Relaxed surfaces of AgRhTe4 (P21/c)

Miller indices refer to the conventional cell with roughly a = 6.7 Å, b = 6.7 Å, c = 6.7 Å, beta = 90.2°. A slab's termination, or an adsorbate's site, needn't be the most stable one. Unless it was free, the lattice is the bulk crystal's, which may come from another functional.

A (010) slab (4 Ag, 4 Rh and 16 Te atoms), relaxed in RPBE:
24
Lattice="6.7847 0 0 -0.2022 7.0028 0 0 0 26.3765" pbc="T T F"
Te 2.583 1.182 7.211
Te 0.805 4.167 7.251
Ag -0.019 6.892 8.056
Rh 3.179 3.563 8.329
Te 3.959 6.131 8.51
Te 5.74 2.806 8.992
Te 2.348 2.746 10.644
Te 0.565 6.019 10.803
Ag 3.267 6.91 11.342
Rh 6.667 3.483 11.505
Te 6.026 0.929 12.263
Te 4.176 4.192 12.392
Te 0.783 4.192 13.985
Te 2.633 0.929 14.114
Rh 3.274 3.483 14.872
Ag -0.125 6.91 15.035
Te 3.957 6.019 15.574
Te 5.74 2.746 15.733
Te 2.348 2.806 17.384
Te 0.567 6.131 17.867
Rh 6.571 3.563 18.047
Ag 3.374 6.892 18.32
Te 4.198 4.167 19.126
Te 5.975 1.182 19.166

A (010) slab with OH added as an adsorbate (4 Ag, 1 H, 1 O, 4 Rh and 16 Te atoms), relaxed in RPBE with the first 12 atoms held:
26
Lattice="6.7847 0 0 -0.2022 7.0028 0 0 0 26.3765" pbc="T T F"
Te 2.583 1.182 5.961
Te 0.805 4.167 6.001
Ag -0.019 6.892 6.806
Rh 3.179 3.563 7.079
Te 3.959 6.131 7.26
Te 5.74 2.806 7.742
Te 2.348 2.746 9.394
Te 0.565 6.019 9.553
Ag 3.267 6.91 10.092
Rh 6.667 3.483 10.255
Te 6.026 0.929 11.013
Te 4.176 4.192 11.142
Te 0.777 4.227 12.738
Te 2.622 0.982 12.861
Rh 3.277 3.529 13.622
Ag 0.035 0.008 13.746
Te 3.939 6.053 14.322
Te 5.762 2.837 14.535
Te 2.389 2.882 16.157
Te 0.55 6.207 16.435
Rh 6.608 3.622 16.891
Ag 3.305 6.894 17.07
Te 5.947 1.134 17.852
Te 4.186 4.172 17.946
O 0.442 4.116 18.819
H 0.504 3.291 19.333

A (010) slab with OH added as an adsorbate (4 Ag, 1 H, 1 O, 4 Rh and 16 Te atoms), relaxed in RPBE with the first 12 atoms held:
26
Lattice="6.7847 0 0 -0.2022 7.0028 0 0 0 26.3765" pbc="T T F"
Te 2.583 1.182 5.961
Te 0.805 4.167 6.001
Ag -0.019 6.892 6.806
Rh 3.179 3.563 7.079
Te 3.959 6.131 7.26
Te 5.74 2.806 7.742
Te 2.348 2.746 9.394
Te 0.565 6.019 9.553
Ag 3.267 6.91 10.092
Rh 6.667 3.483 10.255
Te 6.026 0.929 11.013
Te 4.176 4.192 11.142
Te 0.781 4.214 12.719
Te 2.66 0.959 12.881
Rh 3.265 3.511 13.624
Ag -0.108 6.975 13.754
Te 3.997 6.04 14.342
Te 5.742 2.804 14.483
Te 2.323 2.95 16.144
Te 0.6 6.199 16.539
Ag 3.515 0.349 16.881
Rh 6.548 3.579 16.851
Te 6.046 1.15 17.945
Te 4.38 4.438 17.875
O 3.951 3.18 19.432
H 3.027 3.342 19.701

A (010) slab with O2H added as an adsorbate (4 Ag, 1 H, 2 O, 4 Rh and 16 Te atoms), relaxed in RPBE with the first 12 atoms held:
27
Lattice="6.7847 0 0 -0.2022 7.0028 0 0 0 26.3765" pbc="T T F"
Te 2.583 1.182 5.961
Te 0.805 4.167 6.001
Ag -0.019 6.892 6.806
Rh 3.179 3.563 7.079
Te 3.959 6.131 7.26
Te 5.74 2.806 7.742
Te 2.348 2.746 9.394
Te 0.565 6.019 9.553
Ag 3.267 6.91 10.092
Rh 6.667 3.483 10.255
Te 6.026 0.929 11.013
Te 4.176 4.192 11.142
Te 0.773 4.225 12.744
Te 2.617 0.975 12.858
Rh 3.271 3.52 13.614
Ag 0.029 0.014 13.757
Te 3.937 6.05 14.318
Te 5.756 2.841 14.547
Te 2.396 2.856 16.145
Te 0.559 6.197 16.459
Rh 6.628 3.622 16.935
Ag 3.333 6.884 17.077
Te 5.959 1.117 17.887
Te 4.169 4.154 17.946
O 0.655 3.837 18.836
H 0.149 5.479 19.682
O 6.583 4.567 19.76

A (010) slab with O2H added as an adsorbate (4 Ag, 1 H, 2 O, 4 Rh and 16 Te atoms), relaxed in RPBE with the first 12 atoms held:
27
Lattice="6.7847 0 0 -0.2022 7.0028 0 0 0 26.3765" pbc="T T F"
Te 2.583 1.182 5.961
Te 0.805 4.167 6.001
Ag -0.019 6.892 6.806
Rh 3.179 3.563 7.079
Te 3.959 6.131 7.26
Te 5.74 2.806 7.742
Te 2.348 2.746 9.394
Te 0.565 6.019 9.553
Ag 3.267 6.91 10.092
Rh 6.667 3.483 10.255
Te 6.026 0.929 11.013
Te 4.176 4.192 11.142
Te 0.778 4.203 12.744
Te 2.632 0.965 12.843
Rh 3.275 3.501 13.611
Ag -0.17 6.958 13.706
Te 3.919 6.037 14.335
Te 5.748 2.794 14.55
Te 2.341 2.902 16.143
Te 0.524 6.221 16.436
Rh 6.554 3.634 16.86
Ag 3.46 0.024 17.033
Te 5.901 1.183 17.843
Te 4.248 4.283 18.106
O 0.242 4.134 19.11
H 0.86 4.896 19.077
O 5.807 4.806 19.615

A (100) slab (4 Ag, 4 Rh and 16 Te atoms), relaxed in RPBE:
24
Lattice="6.7847 0 0 0 6.7626 0 0 0 28.4055" pbc="T T F"
Te 3.607 0.568 8.081
Ag 1.219 1.814 8.1
Te 5.486 2.768 8.1
Te 2.354 4.112 9.995
Te 5.837 5.608 10.013
Rh 6.578 3.124 10.728
Rh 3.377 6.599 10.707
Te 0.831 0.674 11.394
Te 4.158 2.285 11.487
Te 0.576 3.857 13.213
Te 3.964 5.839 13.248
Ag 3.176 3.159 14.243
Ag 6.597 6.54 14.162
Te 2.412 0.476 15.192
Te 5.809 2.457 15.158
Te 5.615 5.666 16.919
Te 2.157 4.055 17.012
Rh 6.396 3.218 17.699
Rh 3.195 6.505 17.678
Te 0.634 0.73 18.41
Te 3.936 2.227 18.393
Te 6.165 3.949 20.324
Ag 1.769 5.196 20.306
Te 4.286 6.15 20.305

A (100) slab with OH added as an adsorbate (4 Ag, 1 H, 1 O, 4 Rh and 16 Te atoms), relaxed in RPBE with the first 13 atoms held:
26
Lattice="0 6.7626 0 -6.7847 0 0 0 0 28.4055" pbc="T T F"
Te -3.177 0.568 6.831
Ag -5.566 1.814 6.85
Te -1.298 2.768 6.85
Te -4.431 4.112 8.745
Te -0.948 5.608 8.763
Rh -0.207 3.124 9.478
Rh -3.408 6.599 9.457
Te -5.953 0.674 10.144
Te -2.627 2.285 10.237
Te -6.209 3.857 11.963
Te -2.821 5.839 11.998
Ag -0.188 6.54 12.912
Ag -3.609 3.159 12.993
Te -4.382 0.518 13.929
Te -0.961 2.404 13.888
Te -1.19 5.65 15.564
Te -4.635 4.1 15.738
Rh -0.376 3.19 16.379
Rh -3.611 6.581 16.397
Te -2.812 2.272 17.093
Te -6.118 0.787 17.299
Ag -4.898 5.074 18.949
Te -0.563 3.948 18.991
Te -2.448 6.174 18.963
O -5.471 1.89 19.078
H -5.577 1.274 19.827

A (100) slab with O2H added as an adsorbate (4 Ag, 1 H, 2 O, 4 Rh and 16 Te atoms), relaxed in RPBE with the first 13 atoms held:
27
Lattice="0 6.7626 0 -6.7847 0 0 0 0 28.4055" pbc="T T F"
Te -3.177 0.568 6.831
Ag -5.566 1.814 6.85
Te -1.298 2.768 6.85
Te -4.431 4.112 8.745
Te -0.948 5.608 8.763
Rh -0.207 3.124 9.478
Rh -3.408 6.599 9.457
Te -5.953 0.674 10.144
Te -2.627 2.285 10.237
Te -6.209 3.857 11.963
Te -2.821 5.839 11.998
Ag -0.188 6.54 12.912
Ag -3.609 3.159 12.993
Te -4.376 0.513 13.921
Te -0.964 2.41 13.881
Te -1.166 5.651 15.601
Te -4.616 4.081 15.74
Rh -0.372 3.181 16.387
Rh -3.601 6.566 16.38
Te -2.812 2.257 17.124
Te -6.155 0.731 17.22
Te -2.452 6.171 18.942
Te -0.499 3.889 19.011
Ag -4.985 5.289 19.032
O -5.536 2.143 19.112
O -5.512 1.416 20.376
H -4.563 1.484 20.602

A (100) slab with O2H added as an adsorbate (4 Ag, 1 H, 2 O, 4 Rh and 16 Te atoms), relaxed in RPBE with the first 13 atoms held:
27
Lattice="0 6.7626 0 -6.7847 0 0 0 0 28.4055" pbc="T T F"
Te -3.177 0.568 6.831
Ag -5.566 1.814 6.85
Te -1.298 2.768 6.85
Te -4.431 4.112 8.745
Te -0.948 5.608 8.763
Rh -0.207 3.124 9.478
Rh -3.408 6.599 9.457
Te -5.953 0.674 10.144
Te -2.627 2.285 10.237
Te -6.209 3.857 11.963
Te -2.821 5.839 11.998
Ag -0.188 6.54 12.912
Ag -3.609 3.159 12.993
Te -4.378 0.514 13.927
Te -0.964 2.407 13.884
Te -1.18 5.646 15.58
Te -4.623 4.089 15.742
Rh -0.375 3.184 16.383
Rh -3.601 6.571 16.392
Te -2.816 2.263 17.114
Te -6.145 0.747 17.237
Te -0.554 3.939 18.992
Ag -4.966 5.213 19.021
Te -2.454 6.172 18.959
O -5.549 2.04 19.104
O -5.447 1.276 20.337
H -6.386 1.179 20.598
